Relaxed crystal structures

La2Cr2C3 (C2/m), relaxed in PBEsol:
{"group": "C2/m", "cell": {"a": 10.222, "b": 3.557, "c": 5.851, "beta": 104.59}, "sites": [["La", "4i", 0.4031, 0, 0.176], ["Cr", "4i", 0.1613, 0, 0.4067], ["C", "4i", 0.3034, 0, 0.698], ["C", "2c", 0, 0, 0.5]]}
